Relaxed structures: P63/mmc Mg(0001) on Cmcm TaB(111)

14 cells of Mg(0001) on 6 of TaB(111), with [10-10] along [5-1-4]; the film is strained by +3.1% and −1.1% in the plane and −0.4% along its normal. The learned potential PET-MAD placed the film on the substrate, for up to three pairs of terminations. DFT then relaxed up to 6 Å on each side of the interface, with the rest of the substrate held and the rest of the film rigid, and the same atoms of each slab alone.

The interface (B72Mg70Ta72), relaxed in r2SCAN+rVV10:
214
Lattice="-10.2643 4.4779 0 -6.7274 -8.9559 0 0 0 38.4" pbc="T T F"
B -14.582 -5.07 7.196
B -10.04 -5.07 7.196
B -5.497 -5.07 7.196
B -11.219 -0.593 7.196
B -6.676 -0.593 7.196
B -2.133 -0.593 7.196
Ta -16.861 -4.447 7.338
Ta -12.318 -4.447 7.338
Ta -7.775 -4.447 7.338
Ta -13.497 0.031 7.338
Ta -8.954 0.031 7.338
Ta -4.412 0.031 7.338
Ta -8.858 -7.151 7.783
B -11.129 -6.426 7.771
B -6.586 -6.426 7.771
Ta -14.58 -2.673 7.783
Ta -10.037 -2.673 7.783
Ta -5.495 -2.673 7.783
B -12.308 -1.948 7.771
B -7.765 -1.948 7.771
B -3.222 -1.948 7.771
Ta -11.216 1.805 7.783
Ta -6.674 1.805 7.783
B -8.944 2.53 7.771
B -12.235 -5.712 9.303
B -7.693 -5.712 9.303
B -13.414 -1.234 9.303
B -8.872 -1.234 9.303
B -4.329 -1.234 9.303
B -10.051 3.244 9.303
Ta -14.507 -5.001 9.515
Ta -9.964 -5.001 9.515
Ta -5.421 -5.001 9.515
Ta -11.143 -0.523 9.515
Ta -6.6 -0.523 9.515
Ta -2.058 -0.523 9.515
Ta -6.517 -7.724 9.924
Ta -12.239 -3.246 9.924
Ta -7.696 -3.246 9.924
Ta -3.153 -3.246 9.924
Ta -8.875 1.232 9.924
Ta -4.332 1.232 9.924
B -8.79 -7.012 10.12
B -14.511 -2.534 10.12
B -9.969 -2.534 10.12
B -5.426 -2.534 10.12
B -11.148 1.944 10.12
B -6.605 1.944 10.12
B -9.89 -6.3 11.498
B -5.347 -6.3 11.498
B -11.069 -1.822 11.498
B -6.526 -1.822 11.498
B -1.984 -1.822 11.498
B -7.705 2.656 11.498
Ta -12.161 -5.583 11.681
Ta -7.619 -5.583 11.681
Ta -13.34 -1.105 11.681
Ta -8.798 -1.105 11.681
Ta -4.255 -1.105 11.681
Ta -9.977 3.373 11.681
Ta -14.434 -3.829 12.133
Ta -9.892 -3.829 12.133
Ta -5.349 -3.829 12.133
Ta -11.07 0.649 12.133
Ta -6.528 0.649 12.133
Ta -1.985 0.649 12.133
B -6.441 -7.592 12.32
B -12.163 -3.114 12.32
B -7.62 -3.114 12.32
B -3.077 -3.114 12.32
B -8.799 1.364 12.32
B -4.256 1.364 12.32
B -7.534 -6.869 13.682
B -13.255 -2.391 13.682
B -8.713 -2.391 13.682
B -4.17 -2.391 13.682
B -9.892 2.087 13.682
B -5.349 2.087 13.682
Ta -9.805 -6.154 13.87
Ta -5.262 -6.154 13.87
Ta -10.984 -1.676 13.87
Ta -6.441 -1.676 13.87
Ta -1.899 -1.676 13.87
Ta -7.62 2.802 13.87
Ta -16.612 -4.399 14.323
Ta -12.077 -4.403 14.326
Ta -7.532 -4.401 14.313
Ta -13.251 0.076 14.317
Ta -8.706 0.079 14.323
Ta -4.169 0.075 14.321
B -14.347 -3.686 14.516
B -9.806 -3.681 14.502
B -5.259 -3.681 14.501
B -10.98 0.799 14.505
B -6.44 0.795 14.511
B -1.898 0.8 14.504
B -9.726 -7.445 15.889
B -15.444 -2.963 15.91
B -10.908 -2.97 15.891
B -6.357 -2.97 15.878
B -12.08 1.508 15.89
B -7.538 1.511 15.908
Ta -7.452 -6.73 16.074
Ta -13.175 -2.263 16.086
Ta -8.636 -2.256 16.066
Ta -4.081 -2.266 16.073
Ta -9.809 2.225 16.079
Ta -5.269 2.213 16.086
Ta -14.268 -4.979 16.536
Ta -9.722 -4.976 16.49
Ta -5.176 -4.978 16.488
Ta -10.901 -0.501 16.493
Ta -6.356 -0.502 16.518
Ta -1.811 -0.494 16.489
B -16.527 -4.253 16.701
B -11.995 -4.276 16.7
B -7.448 -4.266 16.674
B -13.164 0.209 16.691
B -8.626 0.216 16.693
B -4.084 0.209 16.699
B -7.383 -8.006 18.13
B -8.559 -3.53 18.124
B -9.739 0.94 18.136
Ta -9.662 -7.297 18.242
B -13.104 -3.568 18.163
B -4.002 -3.551 18.194
Ta -10.844 -2.847 18.244
Ta -6.296 -2.839 18.217
B -5.181 0.898 18.17
Ta -15.393 -2.828 18.304
Ta -12.009 1.646 18.25
Ta -7.475 1.607 18.289
Ta -11.92 -5.573 18.682
Ta -7.389 -5.499 18.67
Ta -13.112 -1.099 18.665
Ta -8.6 -1.066 18.666
Ta -3.99 -1.114 18.664
Ta -9.771 3.438 18.687
B -9.623 -4.852 18.788
B -5.074 -4.859 18.776
B -10.819 -0.39 18.792
B -1.727 -0.365 18.774
B -14.162 -4.909 18.91
B -6.24 -0.454 18.875
Mg -8.34 -3.299 20.525
Mg -7.713 -7.597 20.552
Mg -12.879 -3.403 20.578
Mg -4.655 0.79 20.63
Mg -9.813 1.263 20.561
Mg -5.279 -5.615 20.95
Mg -10.739 -1.474 20.911
Mg -1.794 -1.294 20.922
Mg -13.126 0.593 20.913
Mg -10.001 -5.645 20.962
Mg -5.33 -2.277 21.021
Mg -6.854 2.69 21.019
Mg -15.569 -4.304 21.159
Mg -7.47 -0.298 21.155
Mg -12.785 -1.747 23.323
Mg -7.588 -4.182 23.375
Mg -11.479 1.036 23.446
Mg -8.856 -7.017 23.492
Mg -10.759 -4.206 23.469
Mg -4.481 -3.833 23.542
Mg -9.422 -1.454 23.546
Mg -3.356 -0.922 23.459
Mg -8.381 1.482 23.509
Mg -5.227 1.733 23.516
Mg -10.477 3.887 23.533
Mg -5.714 -6.746 23.613
Mg -13.865 -4.629 23.576
Mg -6.375 -1.224 23.681
Mg -10.439 -6.205 26.068
Mg -7.278 -5.885 26.068
Mg -15.571 -3.966 26.068
Mg -12.41 -3.646 26.068
Mg -9.25 -3.327 26.068
Mg -6.089 -3.007 26.068
Mg -2.929 -2.687 26.068
Mg -14.382 -1.088 26.068
Mg -11.221 -0.768 26.068
Mg -8.061 -0.448 26.068
Mg -4.9 -0.128 26.068
Mg -1.74 0.192 26.068
Mg -10.032 2.111 26.068
Mg -6.872 2.431 26.068
Mg -8.781 -6.959 28.652
Mg -5.62 -6.64 28.652
Mg -13.913 -4.72 28.652
Mg -10.753 -4.401 28.652
Mg -7.592 -4.081 28.652
Mg -4.431 -3.761 28.652
Mg -12.724 -1.842 28.652
Mg -9.564 -1.522 28.652
Mg -6.403 -1.202 28.652
Mg -3.243 -0.882 28.652
Mg -11.535 1.037 28.652
Mg -8.375 1.357 28.652
Mg -5.214 1.677 28.652
Mg -10.346 3.916 28.652
Mg -10.439 -6.205 31.255
Mg -7.278 -5.885 31.255
Mg -15.571 -3.966 31.255
Mg -12.411 -3.646 31.255
Mg -9.25 -3.326 31.255
Mg -6.089 -3.007 31.255
Mg -2.929 -2.687 31.255
Mg -14.382 -1.087 31.255
Mg -11.222 -0.768 31.255
Mg -8.061 -0.448 31.255
Mg -4.9 -0.128 31.255
Mg -1.74 0.192 31.255
Mg -10.033 2.111 31.255
Mg -6.872 2.431 31.255

The strained slab of P63/mmc Mg(0001) alone (Mg70), relaxed in r2SCAN+rVV10:
70
Lattice="-10.2643 4.4779 0 -6.7274 -8.9559 0 0 0 24" pbc="T T F"
Mg -10.444 -6.189 6.817
Mg -7.283 -5.87 6.821
Mg -15.577 -3.951 6.818
Mg -12.417 -3.632 6.819
Mg -9.256 -3.311 6.816
Mg -6.095 -2.991 6.82
Mg -2.935 -2.672 6.82
Mg -14.387 -1.072 6.819
Mg -11.229 -0.754 6.815
Mg -8.065 -0.432 6.825
Mg -4.905 -0.113 6.822
Mg -1.745 0.208 6.82
Mg -10.036 2.124 6.825
Mg -6.878 2.446 6.823
Mg -8.794 -6.949 9.421
Mg -5.631 -6.629 9.421
Mg -13.927 -4.709 9.421
Mg -10.765 -4.388 9.42
Mg -7.605 -4.07 9.421
Mg -4.446 -3.751 9.421
Mg -12.735 -1.831 9.42
Mg -9.576 -1.51 9.418
Mg -6.413 -1.192 9.424
Mg -3.25 -0.875 9.421
Mg -11.546 1.046 9.421
Mg -8.38 1.367 9.425
Mg -5.223 1.689 9.421
Mg -10.357 3.926 9.421
Mg -10.436 -6.188 11.999
Mg -7.276 -5.869 11.999
Mg -15.568 -3.949 11.999
Mg -12.408 -3.63 11.999
Mg -9.247 -3.31 11.999
Mg -6.087 -2.99 11.999
Mg -2.926 -2.67 11.999
Mg -14.379 -1.071 11.999
Mg -11.219 -0.751 11.999
Mg -8.058 -0.431 11.999
Mg -4.898 -0.111 11.999
Mg -1.737 0.209 11.999
Mg -10.03 2.128 11.999
Mg -6.869 2.448 11.999
Mg -8.779 -6.943 14.583
Mg -5.618 -6.623 14.583
Mg -13.911 -4.704 14.583
Mg -10.75 -4.384 14.583
Mg -7.59 -4.064 14.583
Mg -4.429 -3.744 14.583
Mg -12.722 -1.825 14.583
Mg -9.561 -1.505 14.583
Mg -6.401 -1.185 14.583
Mg -3.24 -0.865 14.583
Mg -11.533 1.054 14.583
Mg -8.372 1.374 14.583
Mg -5.212 1.694 14.583
Mg -10.344 3.932 14.583
Mg -10.437 -6.188 17.185
Mg -7.276 -5.868 17.185
Mg -15.569 -3.949 17.185
Mg -12.408 -3.629 17.185
Mg -9.248 -3.31 17.185
Mg -6.087 -2.99 17.185
Mg -2.926 -2.67 17.185
Mg -14.38 -1.071 17.185
Mg -11.219 -0.751 17.185
Mg -8.059 -0.431 17.185
Mg -4.898 -0.111 17.185
Mg -1.738 0.209 17.185
Mg -10.03 2.128 17.185
Mg -6.87 2.448 17.185
